Relaxed point defects in Gd3Y13O24 (P1)

Each is one defect in a periodic cell, named by the atoms that it adds and removes. Nearby atoms may have rearranged, and its site needn't be the most stable one. Unless it was free, the lattice is the bulk crystal's, which may come from another functional.

One interstitial O atom (Gd3O25Y13, net moment 7 μB), relaxed in r2SCAN with the lattice free:
41
Lattice="9.2617 0.0114 0.0308 6.185 8.7608 0.0852 -3.0677 -4.324 7.4923" pbc="T T T"
O 8.653 2.273 0.05
Gd 6.186 8.734 0.113
O 11.741 6.076 0.204
Y 6.38 2.031 0.298
Y 9.464 6.411 0.329
O 7.2 6.717 0.423
O 7.011 -0.161 0.548
O 4.114 1.819 0.506
Y 3.503 4.058 0.531
O 3.925 -0.981 1.927
O 0.938 0.703 2.009
Y 6.574 5.199 1.967
O 8.949 5.089 2.112
Y 12.307 7.144 2.117
Y 9.282 2.862 2.168
O 6.95 3.002 2.325
O 11.496 3.276 2.273
O 4.352 5.23 2.291
Y 3.148 1.097 2.382
O 7.735 -1.008 3.438
O 6.686 0.016 3.577
Y 9.296 6.552 3.822
O 4.373 2.241 3.942
O 6.998 6.394 3.857
Y 3.294 4.246 4.036
Y 0.387 -0.081 4.075
O 11.491 6.252 4.131
O 2.58 -0.066 4.327
Y 6.563 2.117 4.337
O 8.899 2.086 4.299
Gd 6.591 -1.342 5.604
O 2.769 -3.191 5.742
O 2.232 3.159 5.753
O 4.389 5.206 5.845
Y 0.426 -3.077 5.881
Gd 3.537 1.261 5.933
O -0.435 -0.904 6.039
O 5.774 0.777 6.092
O 6.953 3.469 6.051
Y 9.29 3.349 6.182
O 2.647 -0.13 7.48

One interstitial Na atom (Gd6NaO48Y26, net moment 13 μB), relaxed in r2SCAN with the lattice free:
81
Lattice="6.1512 8.7142 -0.0032 -6.1495 4.3583 -7.5502 6.1476 -4.3623 22.6488" pbc="T T T"
Y -2.685 8.417 -7.062
Y -3.226 5.444 -5.197
O 0.737 10.703 -3.779
O -1.775 6.47 -3.711
O -3.722 4.299 -3.26
Y 0.452 6.346 -3.172
O 2.747 9.869 -1.812
Gd -2.681 5.566 -1.66
Y 0.393 9.969 -1.656
O -0.429 5.09 -1.472
O 0.759 7.751 -1.503
Y 3.089 7.639 -1.383
O -0.63 2.292 0.009
O 2.465 6.067 0.161
Y 0.206 6.401 0.291
Y 3.259 10.743 0.252
O 3.918 8.575 0.543
O 0.799 0.679 1.992
O 0.878 7.772 1.973
Y -0.036 2.863 2.141
O -0.337 5.084 2.057
Y 3.074 7.174 2.112
O 2.193 3.24 2.197
O -2.334 2.947 2.285
O 4.339 5.28 2.283
O 4.057 8.497 3.653
Y 3.288 4.191 3.984
O 2.234 6.158 3.989
Y 6.305 8.559 4.02
Y -2.666 1.91 4.267
O -0.353 2.071 4.26
Gd 3.397 7.346 5.61
O 2.21 3.107 5.707
O 4.343 5.127 5.778
O 5.687 7.757 6.041
Y -0.013 3.263 6.151
O 2.598 -0.172 7.476
Gd 3.072 4.347 7.55
O 2.552 6.635 7.59
O -0.589 1.692 7.719
O 4.082 2.334 7.894
O 7.141 6.158 8.013
Y 6.543 8.39 8.019
O 0.812 4.26 8.088
Y 3.496 0.795 9.446
O 3.923 5.039 9.537
Y 0.048 2.695 9.66
Y 3.063 7.201 9.694
O 1.278 0.878 9.838
O 5.288 7.614 9.754
Y 6.13 5.446 9.909
O 3.791 2.009 11.318
Y 6.172 2.239 11.351
O 7.425 6.517 11.441
Y 3.248 4.219 11.542
Y 6.352 8.522 11.56
O 5.456 4.354 11.818
O 5.769 1.065 13.216
O 1.263 0.793 13.345
O 5.282 7.474 13.262
Y 3.474 1.226 13.444
Gd 6.589 5.516 13.421
O 3.816 -0.991 13.554
O 2.601 3.403 13.59
O 8.855 5.111 13.631
Y 6.488 2.24 14.961
O 5.619 4.274 15.049
Gd 6.139 8.69 15.078
Y 3.287 -2.303 15.35
O 7.182 6.701 15.451
O 4.116 1.807 15.573
Y 6.545 5.146 16.99
O 4.01 -0.9 17.078
Na 5.61 0.988 17.156
O 8.896 5.086 17.155
O 6.884 2.911 17.351
O 7.076 -0.174 18.722
Y 3.071 -2.183 18.861
O 5.296 -2.511 19.145
O 8.865 2.09 19.378
Gd 6.532 -1.37 20.742

One interstitial S atom (Gd6O48SY26, net moment 14 μB), relaxed in r2SCAN with the lattice free:
81
Lattice="6.141 8.7318 -0.0301 -6.1474 4.3962 -7.6199 6.148 -4.4486 22.8278" pbc="T T T"
Y -3.059 5.553 -5.277
O 0.781 10.722 -3.831
O -1.807 6.583 -3.693
O -3.692 4.382 -3.358
S 4.008 10.027 -2.282
Gd -2.693 5.575 -1.695
Y 0.353 9.966 -1.666
O 0.704 7.69 -1.582
O -0.472 5.077 -1.53
Y 3.093 7.48 -1.381
O 2.541 9.631 -1.43
O -0.509 2.346 0.154
O 2.447 6.043 0.174
Y 0.18 6.405 0.226
Y -2.825 2.051 0.38
O 3.982 8.55 0.595
O 0.868 7.764 1.949
O 0.899 0.667 2.02
O -0.337 5.095 2.052
Y 3.069 7.195 2.129
Y 0.038 2.872 2.193
O 2.244 3.283 2.218
O -2.317 2.968 2.344
O 4.336 5.303 2.284
O 4.075 8.495 3.678
Y -0.005 6.536 3.76
Y 0.187 -0.139 4.04
Y 3.291 4.212 4.019
O 2.213 6.236 4.081
Y -2.669 1.899 4.272
O -0.338 2.053 4.299
O 2.215 3.127 5.734
Gd 3.469 7.342 5.666
O 4.333 5.146 5.823
O 5.707 7.74 6.056
Y 0.007 3.276 6.157
O 2.623 -0.231 7.549
Gd 3.086 4.344 7.584
O 2.46 6.639 7.602
O -0.558 1.697 7.708
O 4.063 2.31 7.943
O 0.868 4.224 8.104
O 7.1 6.172 8.105
Y 6.547 8.4 8.08
Y 3.476 0.771 9.508
O 3.934 5.027 9.592
Y 0.075 2.822 9.665
Y 3.065 7.196 9.739
O 5.27 7.608 9.817
O 1.27 0.874 9.878
Y 6.14 5.421 9.976
O 3.805 1.96 11.393
O 7.407 6.513 11.509
Y 3.264 4.184 11.617
Y 6.292 8.52 11.616
O 5.534 4.242 11.919
O 1.246 0.758 13.414
O 5.808 1.11 13.379
O 5.321 7.281 13.407
Y 3.471 1.204 13.511
Gd 6.558 5.486 13.522
O 3.826 -1.03 13.595
O 2.616 3.381 13.674
O 8.807 5.026 13.655
O 5.67 4.14 15.144
Gd 0.02 -0.056 15.211
Y 3.315 -2.376 15.351
Y 6.34 1.982 15.444
O 7.2 6.664 15.545
O 4.061 1.783 15.643
Y 3.47 4.015 15.68
O 4.002 -0.93 17.028
O 8.887 5.029 17.103
Y 6.54 5.095 17.06
O 6.888 2.892 17.5
Y 2.988 -2.056 18.611
O 7.172 -0.267 18.89
O 5.423 -2.461 19.135
Y 6.547 1.84 19.49
O 8.875 2.006 19.494
Gd 6.517 -1.44 20.916

One interstitial Al atom (AlGd6O48Y26, net moment 15 μB), relaxed in r2SCAN with the lattice free:
81
Lattice="6.154 8.7358 0.0304 -6.1068 4.3608 7.5718 6.1763 -4.3569 7.6269" pbc="T T T"
Gd 0.041 0.135 0.08
O 0.924 0.697 2.078
Y 3.08 7.208 2.16
Y 0.109 2.962 2.337
O 2.299 3.304 2.289
O 4.355 5.324 2.295
Y 3.105 1.152 2.398
O 4.094 8.517 3.718
O 6.851 6.382 3.767
Y 0.037 6.574 3.831
O 4.359 2.184 3.973
Y 3.345 4.239 4.051
O 2.258 6.257 4.126
Y 6.343 8.61 4.077
O 2.458 -0.048 4.338
Y 3.501 10.617 4.332
O -0.338 2.046 4.379
O 8.905 5.216 5.408
Gd 3.498 7.362 5.723
O 2.237 3.164 5.768
O -0.291 5.507 5.803
O 4.419 5.161 5.864
Y -2.623 5.619 5.939
Y 6.625 5.554 5.926
Gd 0.256 10.012 5.933
Gd 3.476 1.21 5.953
O -2.313 3.376 5.996
O 6.911 3.315 6.105
O 5.749 7.747 6.107
O 2.605 9.43 6.1
O 5.694 0.741 6.156
Y 0.025 3.284 6.209
Y 9.18 2.982 6.278
O -0.329 8.504 7.532
O 2.675 -0.175 7.581
Gd 3.124 4.369 7.624
O -0.583 1.705 7.733
O 2.526 6.639 7.663
Y 3.285 10.773 7.764
O 8.52 1.658 7.938
Y 6.339 2.056 7.925
Y 0.253 6.385 7.875
O 0.987 11.135 7.872
Y 3.429 -2.257 7.994
O 5.86 -1.869 7.962
O 4.089 2.352 7.98
O 7.282 6.149 8.028
Y 6.612 8.436 8.048
Y -2.578 8.48 8.034
O -2.022 6.191 8.071
O 0.885 4.205 8.175
O 10.088 4.239 8.17
Y 0.427 9.511 9.43
Y 3.552 0.848 9.541
O -2.187 3.429 9.488
O 2.731 9.462 9.528
O 7.064 3.421 9.626
O 4.008 5.066 9.626
Y 0.017 2.842 9.706
O 5.846 0.792 9.767
O 1.333 1.013 9.822
Y 3.143 7.237 9.779
O 5.417 7.627 9.779
O 0.794 7.306 9.916
O 3.863 -1.359 10.003
Y 6.212 5.445 9.963
Y 2.954 10.998 11.14
O 0.986 4.087 11.343
O 3.864 2.008 11.449
Y 0.502 -0.181 11.466
O -0.979 1.645 11.513
O 7.455 6.516 11.563
Y 3.329 4.233 11.689
O 5.599 4.324 11.929
Y 0.44 6.247 11.885
O 2.725 6.406 11.861
O 5.174 7.99 13.124
Al 4.558 9.723 13.098
O 1.341 0.823 13.396
Gd 0.457 3.053 13.447
O 2.693 3.405 13.727

One interstitial N atom (Gd6NO48Y26, net moment 13 μB), relaxed in r2SCAN with the lattice free:
81
Lattice="6.1258 8.7453 -0.0231 -6.1254 4.3522 7.5089 6.1495 -4.4089 7.5625" pbc="T T T"
O 0.842 0.679 2.004
Y -0.02 2.853 2.148
Y 3.076 7.229 2.146
O 2.191 3.219 2.244
O 4.288 5.292 2.266
Y 3.04 1.051 2.391
Y 9.175 6.548 3.74
O 4.036 8.508 3.651
O 6.839 6.364 3.754
O 4.308 2.161 3.913
Y 3.246 4.204 4.001
Y 6.305 8.588 3.987
O 2.197 6.25 4.051
Y 3.422 10.638 4.241
O 2.432 -0.085 4.316
Y 6.522 1.889 4.261
O -0.371 2.056 4.256
O 2.188 3.112 5.715
O -0.333 5.461 5.706
O 8.84 5.579 5.731
Gd 3.423 7.358 5.652
O 4.306 5.16 5.787
Gd 3.437 1.195 5.896
Y -2.667 5.566 5.853
Y 6.507 5.614 5.875
Gd 0.288 9.977 5.889
O -2.349 3.333 5.978
O 6.832 3.385 5.959
O 5.653 7.778 6.028
O 2.549 9.433 6.031
O 5.673 0.69 6.076
Y -0.025 3.241 6.138
Y 9.179 3.379 6.05
O 2.583 -0.195 7.498
Gd 3.068 4.336 7.548
Gd 12.244 4.344 7.541
O -0.38 8.453 7.473
O 5.503 -2.118 7.604
N 8.583 1.605 7.587
O 2.459 6.606 7.565
O -0.627 1.681 7.696
Y 6.274 2.046 7.782
Y 0.213 6.339 7.78
Y 9.363 6.394 7.806
Y 3.235 10.759 7.752
O 4.071 2.319 7.893
O 0.954 11.072 7.865
O -2.06 6.078 8.002
O 7.1 6.156 8.005
Y -2.607 8.267 8.034
Y 6.506 8.433 8.012
O 0.847 4.172 8.088
O 9.99 4.206 8.088
Y 3.462 0.763 9.442
Y 0.392 9.483 9.393
O -2.212 3.365 9.49
O 7.034 3.353 9.49
O 3.942 5.014 9.544
O 5.796 0.688 9.579
O 2.718 9.423 9.55
Y -0.006 2.809 9.659
Y 3.068 7.189 9.663
O 5.279 7.607 9.725
O 1.254 0.932 9.805
O 0.733 7.27 9.814
O 3.791 -1.444 9.868
Y 6.137 5.423 9.901
O 1.014 4.106 11.218
O 3.808 1.964 11.313
Y 6.131 2.131 11.303
O 7.374 6.508 11.444
Y 0.226 -0.174 11.53
O -0.861 1.854 11.597
Y 3.272 4.205 11.593
O 2.703 6.441 11.75
O 5.529 4.25 11.839
Gd 0.402 2.947 13.194
O 5.284 7.586 13.177
O 1.281 0.753 13.333
O 2.624 3.29 13.604
O 3.642 5.773 14.48
